Relaxed structures: In0.625Ga0.375As/In0.5Al0.375Ga0.125As on InP(001)

Each layer is strained to the substrate's lattice, and an alloy is one quasirandom cell.

A superlattice of the two layers (Al7As48Ga10In31), relaxed in r2SCAN:
96
Lattice="8.3226 0 0 0 8.3226 0 0 0 35.4477" pbc="T T T"
Ga 4.171 4.178 0.766
In 8.321 4.181 0.801
In 4.168 8.297 0.807
In 8.318 8.295 0.753
As 2.201 4.184 2.223
As 6.129 4.163 2.219
As 2.066 8.303 2.338
As 6.259 8.318 2.335
In 2.124 2.119 3.831
In 6.208 2.118 3.82
In 6.206 6.203 3.827
In 2.124 6.205 3.874
As 8.311 2.191 5.338
As 8.302 6.133 5.354
As 4.183 2.077 5.45
As 4.191 6.245 5.468
Ga 4.203 0.003 6.803
In 8.279 0.004 6.783
Ga 4.194 4.158 6.787
Ga 8.281 4.158 6.777
As 2.074 4.16 8.038
As 2.184 0 8.145
As 6.238 4.159 8.208
As 6.135 0.002 8.317
In 2.113 2.117 9.631
Ga 6.204 2.115 9.63
In 2.113 6.205 9.631
Ga 6.204 6.207 9.631
As 8.221 2.07 11.01
As 8.223 6.253 11.015
As 4.26 2.192 11.121
As 4.258 6.133 11.126
In 4.199 0.004 12.559
In 8.279 0.003 12.594
Ga 4.214 4.159 12.576
In 8.294 4.158 12.552
As 2.185 4.15 13.963
As 6.157 4.159 14.046
As 2.097 0.013 14.089
As 6.22 0.003 14.172
In 2.127 2.124 15.626
In 2.125 6.202 15.582
In 6.205 6.201 15.649
In 6.206 2.123 15.657
As 0.005 2.101 17.144
As 0.02 6.219 17.108
As 4.146 6.151 17.231
As 4.167 2.176 17.268
Ga 4.17 4.181 18.672
In 8.31 4.175 18.703
In 4.173 8.31 18.706
In 8.309 8.304 18.658
As 2.194 4.165 20.099
As 2.066 0.007 20.211
As 6.125 4.255 20.159
As 6.254 8.23 20.273
Al 6.204 6.208 21.649
In 2.123 2.123 21.704
In 6.203 2.116 21.679
In 2.121 6.211 21.701
As 8.206 6.131 23.063
As 8.317 2.188 23.191
As 4.287 6.242 23.185
As 4.17 2.078 23.314
Al 4.193 4.194 24.568
Ga 8.279 4.199 24.561
Al 4.196 8.287 24.577
In 8.279 8.284 24.57
As 2.076 4.274 25.848
As 6.237 4.166 25.967
As 2.186 8.214 25.957
As 6.125 0.001 26.077
Al 2.108 6.209 27.344
In 2.114 2.117 27.35
Al 6.216 2.115 27.357
Al 6.217 6.212 27.35
As 0 6.249 28.615
As 8.216 2.068 28.735
As 4.165 6.126 28.718
As 4.277 2.192 28.839
Ga 4.204 4.201 30.241
In 8.285 4.199 30.221
In 4.2 8.283 30.215
In 8.275 8.278 30.26
As 2.178 4.167 31.603
As 2.097 0 31.724
As 6.149 4.28 31.742
As 6.213 8.204 31.864
In 2.127 2.124 33.211
In 6.205 2.117 33.227
In 2.122 6.204 33.221
Al 6.204 6.204 33.263
As 8.236 6.212 34.624
As 0.012 2.097 34.709
As 4.249 6.149 34.75
As 4.158 2.168 34.832
